Relaxed structures from a DFT study of gaseous Me2C=CH2; name: isobutene

They can include metastable forms and fragments. An ion may have rearranged or come apart. Learned potentials proposed many of the starting structures.

The neutral form of the molecule with SMILES C=C(C)C (4 C and 8 H atoms, singlet), relaxed in ωB97X-D3(BJ):
12
pbc="F F F"
C -0.497 1.238 -0.783
C -0.07 0.175 -0.11
C 1.38 -0.225 -0.079
C -1.004 -0.71 0.67
H 0.189 1.871 -1.337
H -1.548 1.512 -0.801
H 1.507 -1.239 -0.474
H 1.754 -0.236 0.95
H 1.998 0.455 -0.666
H -0.961 -1.739 0.298
H -2.036 -0.361 0.607
H -0.712 -0.741 1.725

The cation of the molecule with SMILES C=C(C)C (4 C and 8 H atoms, charge +1, doublet), relaxed in ωB97X-D3(BJ):
12
pbc="F F F"
C -0.505 1.242 -0.794
C -0.046 0.112 -0.071
C 1.377 -0.247 -0.104
C -0.995 -0.694 0.707
H 0.176 1.818 -1.412
H -1.545 1.548 -0.741
H 1.481 -0.969 -0.936
H 1.688 -0.778 0.797
H 2.032 0.596 -0.328
H -0.675 -1.734 0.793
H -2.024 -0.612 0.356
H -0.964 -0.281 1.732

The neutral form of the molecule with SMILES [CH2]C(=C)C (4 C and 7 H atoms, doublet), relaxed in ωB97X-D3(BJ):
11
pbc="F F F"
C -0.768 -1.086 -0.655
C 0.016 -0.179 0.039
C 0.844 -0.593 1.067
C -0.053 1.289 -0.32
H -0.756 -2.139 -0.401
H -1.412 -0.769 -1.468
H 1.467 0.109 1.608
H 0.89 -1.637 1.357
H -0.878 1.772 0.211
H 0.869 1.807 -0.047
H -0.221 1.426 -1.39

The cation of the molecule with SMILES [CH2]C(=C)C (4 C and 7 H atoms, charge +1, singlet), relaxed in ωB97X-D3(BJ):
11
pbc="F F F"
C -0.793 -0.817 -0.904
C -0.003 -0.125 -0.007
C 0.801 -0.942 0.764
C -0.005 1.375 0.108
H -1.446 -0.303 -1.606
H -0.783 -1.903 -0.941
H 1.506 -0.535 1.485
H 0.757 -2.024 0.671
H -0.749 1.689 0.845
H 0.969 1.744 0.431
H -0.255 1.84 -0.846

The anion of the molecule with SMILES [CH2]C(=C)C (4 C and 7 H atoms, charge -1, singlet), relaxed in ωB97X-D3(BJ):
11
pbc="F F F"
C -0.788 -1.082 -0.706
C 0.026 -0.241 0.046
C 0.873 -0.562 1.102
C -0.051 1.24 -0.31
H -0.85 -2.147 -0.497
H -1.402 -0.69 -1.512
H 1.461 0.205 1.597
H 0.959 -1.581 1.47
H -0.842 1.731 0.269
H 0.892 1.748 -0.086
H -0.278 1.378 -1.372
